Relaxed structures: P42/nmc HfO2(100) on F-43m CdS(110)

4 cells of HfO2(100) on 3 of CdS(110), with [010] along [1-1-2]; the film is strained by +0.7% and −1.5% in the plane and +0.1% along its normal. The learned potential PET-MAD placed the film on the substrate, for up to three pairs of terminations. DFT then relaxed up to 6 Å on each side of the interface, with the rest of the substrate held and the rest of the film rigid, and the same atoms of each slab alone.

The strained slab of P42/nmc HfO2(100) alone (44 Hf and 88 O atoms), relaxed in r2SCAN+rVV10:
132
Lattice="4.1451 5.862 0 -8.2902 5.862 0 0 0 32" pbc="T T F"
O 0.866 2.884 6.97
O -1.103 4.277 7.02
O -3.279 5.814 6.97
O 2.938 5.815 6.971
O -5.247 7.21 7.02
O 0.97 7.209 7.02
O -1.206 8.747 6.971
O -3.176 10.139 7.02
Hf -1.093 2.071 7.285
Hf -5.236 5.001 7.285
Hf 0.981 5.001 7.285
Hf -3.166 7.933 7.285
Hf -2.169 5.03 8.578
Hf -6.314 7.961 8.579
Hf -0.096 7.961 8.578
Hf -4.241 10.892 8.578
O -0.02 1.312 8.825
O -2.12 2.799 8.834
O -4.165 4.243 8.825
O 2.053 4.243 8.825
O -6.265 5.73 8.833
O -0.047 5.73 8.834
O -2.092 7.174 8.824
O -4.192 8.661 8.834
O -1.65 4.668 10.602
O -5.796 7.598 10.602
O 0.422 7.599 10.602
O -3.723 10.53 10.602
Hf -1.403 2.285 10.742
O 0.41 3.204 10.745
Hf -5.549 5.216 10.742
Hf 0.669 5.216 10.742
O -3.736 6.135 10.745
O 2.482 6.135 10.745
Hf -3.476 8.147 10.742
O -1.663 9.066 10.745
O -0.21 1.445 12.431
O -2.283 2.915 12.43
O -4.356 4.376 12.431
O 1.862 4.376 12.431
Hf -2.487 5.252 12.43
O -6.428 5.846 12.43
O -0.211 5.846 12.43
O -2.283 7.307 12.431
Hf -6.632 8.183 12.43
Hf -0.415 8.183 12.43
O -4.356 8.777 12.43
Hf -4.56 11.114 12.43
Hf -1.45 2.316 14.214
O 0.42 3.193 14.216
O -1.651 4.656 14.215
Hf -5.595 5.247 14.214
Hf 0.623 5.247 14.214
O -3.725 6.124 14.216
O 2.492 6.124 14.216
O -5.796 7.587 14.215
O 0.422 7.587 14.215
Hf -3.522 8.178 14.214
O -1.653 9.055 14.216
O -3.723 10.518 14.215
O -0.21 1.445 16
O -2.283 2.915 15.998
O -4.356 4.376 16
O 1.862 4.376 16
Hf -2.487 5.252 15.999
O -6.428 5.846 15.998
O -0.211 5.846 15.998
O -2.283 7.307 16
Hf -6.632 8.183 15.999
Hf -0.415 8.183 15.999
O -4.356 8.777 15.998
Hf -4.56 11.114 15.999
Hf -1.45 2.316 17.783
O 0.42 3.193 17.784
O -1.651 4.656 17.783
Hf -5.595 5.247 17.783
Hf 0.623 5.247 17.783
O -3.725 6.124 17.784
O 2.492 6.124 17.784
O -5.796 7.587 17.783
O 0.422 7.587 17.783
Hf -3.522 8.178 17.783
O -1.653 9.055 17.784
O -3.723 10.518 17.783
O -0.21 1.445 19.568
O -2.283 2.915 19.567
O -4.356 4.376 19.568
O 1.862 4.376 19.568
Hf -2.487 5.252 19.567
O -6.428 5.846 19.567
O -0.211 5.846 19.567
O -2.283 7.307 19.568
Hf -6.632 8.183 19.567
Hf -0.415 8.183 19.567
O -4.356 8.777 19.567
Hf -4.56 11.114 19.567
O 0.401 3.209 21.249
O -3.744 6.14 21.249
O 2.473 6.14 21.249
O -1.672 9.071 21.249
Hf -1.407 2.286 21.253
Hf -5.552 5.217 21.253
Hf 0.666 5.217 21.253
Hf -3.479 8.148 21.253
O -1.658 4.677 21.401
O -5.803 7.608 21.401
O 0.414 7.608 21.401
O -3.731 10.539 21.401
O -0.014 1.309 23.187
O -2.113 2.796 23.165
O -4.159 4.24 23.187
O 2.059 4.24 23.187
O -6.258 5.727 23.165
O -0.041 5.727 23.165
O -2.087 7.171 23.187
O -4.186 8.658 23.165
Hf -2.165 5.028 23.43
Hf -6.31 7.959 23.43
Hf -0.093 7.959 23.43
Hf -4.238 10.89 23.43
Hf -1.091 2.072 24.725
Hf -5.237 5.003 24.725
Hf 0.981 5.003 24.725
Hf -3.164 7.934 24.725
O 0.863 2.886 25.047
O -1.104 4.279 24.988
O -3.282 5.817 25.047
O 2.936 5.817 25.047
O -5.249 7.21 24.988
O 0.968 7.21 24.988
O -1.209 8.748 25.047
O -3.177 10.141 24.988
